Relaxed structures: Fm-3m MgS(100) on Pnma CsPbBr3(010)

5 cells of MgS(100) on 1 of CsPbBr3(010), with [031] along [001]; the film is strained by +2.9% and −3.1% in the plane and +0.3% along its normal. The learned potential PET-MAD placed the film on the substrate, for up to three pairs of terminations. DFT then relaxed up to 6 Å on each side of the interface, with the rest of the substrate held and the rest of the film rigid, and the same atoms of each slab alone.

The interface (24 Br, 8 Cs, 35 Mg, 8 Pb and 35 S atoms), relaxed in r2SCAN+rVV10:
110
Lattice="7.9385 0 0 0 8.429 0 0 0 53.76" pbc="T T F"
Br 0.334 0.029 7.21
Br 3.622 4.257 7.215
Cs 7.91 3.66 7.497
Cs 4.011 7.874 7.497
Br 5.485 1.664 9.817
Br 6.424 5.88 9.819
Pb 3.96 4.213 10.138
Pb 0.011 8.424 10.134
Br 1.503 2.573 10.607
Br 2.468 6.785 10.607
Cs 3.791 0.582 13.169
Br 4.482 4.184 13.169
Cs 0.179 4.796 13.169
Br 7.426 8.398 13.169
Br 1.507 2.561 15.7
Br 2.463 6.776 15.7
Pb 0 0 16.108
Pb 3.969 4.215 16.108
Br 5.476 1.653 16.516
Br 6.432 5.868 16.516
Br 0.513 0.031 19.047
Cs 7.76 3.633 19.047
Br 3.457 4.245 19.047
Cs 4.148 7.847 19.047
Br 5.476 1.653 21.578
Br 6.432 5.868 21.578
Pb 0 0 21.987
Pb 3.969 4.215 21.987
Br 1.507 2.561 22.395
Br 2.463 6.776 22.395
Br 7.413 0.002 24.838
Cs 3.771 0.564 24.882
Cs 0.217 4.805 24.937
Br 4.314 4.189 25.151
Br 2.48 6.837 27.408
Br 1.282 2.841 27.811
Pb 7.857 0.159 27.886
Pb 3.945 4.445 27.993
Br 6.634 5.831 28.019
Br 5.223 1.362 28.063
S 7.835 0.129 30.706
Mg 5.37 0.997 30.829
Mg 6.986 5.949 30.826
S 3.021 1.838 30.938
Mg 0.694 2.758 30.864
S 6.192 3.5 30.887
S 1.503 5.203 30.858
S 4.613 6.842 30.879
Mg 2.296 7.706 31.011
Mg 3.834 4.327 31.221
Mg 7.798 0.135 33.512
S 5.44 0.964 33.469
Mg 3.038 1.8 33.486
S 0.653 2.648 33.487
Mg 6.234 3.497 33.472
Mg 1.435 5.184 33.471
S 7.021 6.051 33.467
Mg 4.648 6.901 33.465
S 2.231 7.719 33.522
S 3.838 4.352 33.616
S 7.804 0.133 36.107
Mg 5.422 0.976 36.107
S 3.041 1.819 36.107
Mg 0.659 2.662 36.107
S 6.216 3.505 36.107
Mg 3.835 4.348 36.107
S 1.453 5.191 36.107
Mg 7.01 6.034 36.107
S 4.628 6.876 36.107
Mg 2.247 7.719 36.107
Mg 7.804 0.133 38.705
S 5.422 0.976 38.705
Mg 3.041 1.819 38.705
S 0.659 2.662 38.705
Mg 6.216 3.505 38.705
S 3.835 4.348 38.705
Mg 1.453 5.191 38.705
S 7.01 6.034 38.705
Mg 4.628 6.876 38.705
S 2.247 7.719 38.705
S 7.804 0.133 41.303
Mg 5.422 0.976 41.303
S 3.041 1.819 41.303
Mg 0.659 2.662 41.303
S 6.216 3.505 41.303
Mg 3.835 4.348 41.303
S 1.453 5.191 41.303
Mg 7.01 6.034 41.303
S 4.628 6.876 41.303
Mg 2.247 7.719 41.303
Mg 7.804 0.134 43.949
S 5.421 0.972 43.869
Mg 3.041 1.82 43.949
S 0.658 2.658 43.869
Mg 6.216 3.506 43.949
S 3.833 4.343 43.869
Mg 1.453 5.191 43.949
S 7.009 6.029 43.869
Mg 4.628 6.877 43.949
S 2.246 7.715 43.869
Mg 5.42 0.976 46.377
Mg 0.657 2.662 46.377
Mg 3.833 4.348 46.377
Mg 7.008 6.034 46.377
Mg 2.245 7.719 46.377
S 7.803 0.13 46.563
S 3.039 1.815 46.563
S 6.215 3.501 46.563
S 1.452 5.187 46.563
S 4.627 6.873 46.563

The strained slab of Fm-3m MgS(100) alone (35 Mg and 35 S atoms), relaxed in r2SCAN+rVV10:
70
Lattice="7.9385 0 0 0 8.429 0 0 0 28.8" pbc="T T F"
S 7.806 0.129 6.528
S 3.042 1.814 6.528
S 6.218 3.5 6.528
S 1.455 5.186 6.528
S 4.63 6.872 6.528
Mg 5.424 0.973 6.718
Mg 0.661 2.659 6.718
Mg 3.836 4.344 6.718
Mg 7.012 6.03 6.718
Mg 2.249 7.716 6.718
Mg 7.806 0.131 9.156
S 5.425 0.973 9.222
Mg 3.043 1.817 9.156
S 0.661 2.659 9.222
Mg 6.219 3.503 9.156
S 3.837 4.345 9.222
Mg 1.456 5.188 9.156
S 7.012 6.031 9.222
Mg 4.631 6.874 9.156
S 2.249 7.717 9.222
S 7.807 0.135 11.802
Mg 5.426 0.978 11.802
S 3.044 1.821 11.802
Mg 0.663 2.663 11.802
S 6.22 3.506 11.802
Mg 3.838 4.349 11.802
S 1.457 5.192 11.802
Mg 7.013 6.035 11.802
S 4.632 6.878 11.802
Mg 2.251 7.721 11.802
Mg 7.807 0.135 14.4
S 5.426 0.978 14.4
Mg 3.044 1.821 14.4
S 0.663 2.663 14.4
Mg 6.22 3.506 14.4
S 3.838 4.349 14.4
Mg 1.457 5.192 14.4
S 7.013 6.035 14.4
Mg 4.632 6.878 14.4
S 2.251 7.721 14.4
S 7.807 0.135 16.998
Mg 5.426 0.978 16.998
S 3.044 1.821 16.998
Mg 0.663 2.663 16.998
S 6.22 3.506 16.998
Mg 3.838 4.349 16.998
S 1.457 5.192 16.998
Mg 7.013 6.035 16.998
S 4.632 6.878 16.998
Mg 2.251 7.721 16.998
Mg 7.807 0.136 19.644
S 5.425 0.974 19.564
Mg 3.044 1.821 19.644
S 0.662 2.659 19.564
Mg 6.22 3.507 19.644
S 3.837 4.345 19.564
Mg 1.457 5.193 19.644
S 7.013 6.031 19.564
Mg 4.632 6.879 19.644
S 2.249 7.717 19.564
Mg 5.424 0.978 22.072
Mg 0.661 2.664 22.072
Mg 3.836 4.349 22.072
Mg 7.012 6.035 22.072
Mg 2.249 7.721 22.072
S 7.806 0.131 22.258
S 3.043 1.817 22.258
S 6.218 3.503 22.258
S 1.455 5.189 22.258
S 4.631 6.875 22.258

The interface (24 Br, 8 Cs, 35 Mg, 8 Pb and 35 S atoms), relaxed in r2SCAN+rVV10:
110
Lattice="7.9385 0 0 0 8.429 0 0 0 53.76" pbc="T T F"
Br 1.505 2.503 7.15
Br 2.477 6.724 7.151
Pb 3.928 4.142 7.373
Pb 0.044 8.354 7.373
Br 5.606 1.722 7.932
Br 6.309 5.936 7.938
Br 0.515 0.004 10.199
Cs 7.768 3.653 10.25
Br 3.457 4.221 10.203
Cs 4.153 7.87 10.248
Br 5.476 1.653 12.796
Br 6.432 5.868 12.796
Pb 0 0 13.204
Pb 3.969 4.215 13.204
Br 1.507 2.561 13.612
Br 2.463 6.776 13.612
Cs 3.791 0.582 16.143
Br 4.482 4.184 16.143
Cs 0.179 4.796 16.143
Br 7.426 8.398 16.143
Br 1.507 2.561 18.674
Br 2.463 6.776 18.674
Pb 0 0 19.082
Pb 3.969 4.215 19.082
Br 5.476 1.653 19.49
Br 6.432 5.868 19.49
Br 0.513 0.031 22.021
Cs 7.76 3.633 22.021
Br 3.457 4.245 22.021
Cs 4.148 7.847 22.021
Br 5.497 1.683 24.394
Br 6.383 5.928 24.502
Pb 7.882 0.057 25.004
Pb 4.027 4.213 25.009
Br 1.531 2.556 25.301
Br 2.355 6.669 25.261
Cs 3.776 0.524 27.499
Cs 0.149 4.856 27.645
Br 7.293 0.14 27.92
Br 4.679 3.969 27.9
Mg 6.883 0.356 30.827
S 7.658 2.917 30.835
S 4.443 1.19 30.863
Mg 5.223 3.737 30.866
S 2.821 4.592 30.938
S 6.062 6.25 30.859
S 1.346 7.921 30.909
Mg 2.072 2.056 31.123
Mg 3.688 7.056 31.148
Mg 0.489 5.451 31.209
S 6.849 0.357 33.497
Mg 4.489 1.218 33.501
Mg 7.613 2.861 33.495
S 5.258 3.73 33.51
Mg 2.885 4.566 33.539
Mg 6.051 6.261 33.512
Mg 1.286 7.956 33.53
S 2.081 2.043 33.59
S 0.488 5.413 33.631
S 3.678 7.106 33.607
Mg 6.847 0.358 36.156
S 4.465 1.201 36.156
Mg 2.084 2.043 36.156
S 7.641 2.886 36.156
Mg 5.259 3.729 36.156
S 2.877 4.572 36.156
Mg 0.496 5.415 36.156
S 6.053 6.258 36.156
Mg 3.671 7.101 36.156
S 1.29 7.944 36.156
S 6.847 0.358 38.754
Mg 4.465 1.201 38.754
S 2.084 2.043 38.754
Mg 7.641 2.886 38.754
S 5.259 3.729 38.754
Mg 2.877 4.572 38.754
S 0.496 5.415 38.754
Mg 6.053 6.258 38.754
S 3.671 7.101 38.754
Mg 1.29 7.944 38.754
Mg 6.847 0.358 41.352
S 4.465 1.201 41.352
Mg 2.084 2.043 41.352
S 7.641 2.886 41.352
Mg 5.259 3.729 41.352
S 2.877 4.572 41.352
Mg 0.496 5.415 41.352
S 6.053 6.258 41.352
Mg 3.671 7.101 41.352
S 1.29 7.944 41.352
S 6.846 0.353 43.918
S 2.083 2.039 43.918
S 5.258 3.725 43.918
S 0.495 5.411 43.918
S 3.67 7.097 43.918
Mg 4.465 1.201 43.998
Mg 7.641 2.887 43.998
Mg 2.877 4.573 43.998
Mg 6.053 6.259 43.998
Mg 1.29 7.945 43.998
Mg 6.845 0.358 46.426
Mg 2.082 2.044 46.426
Mg 5.257 3.729 46.426
Mg 0.494 5.415 46.426
Mg 3.669 7.101 46.426
S 4.464 1.197 46.612
S 7.639 2.883 46.612
S 2.876 4.569 46.612
S 6.052 6.255 46.612
S 1.288 7.94 46.612
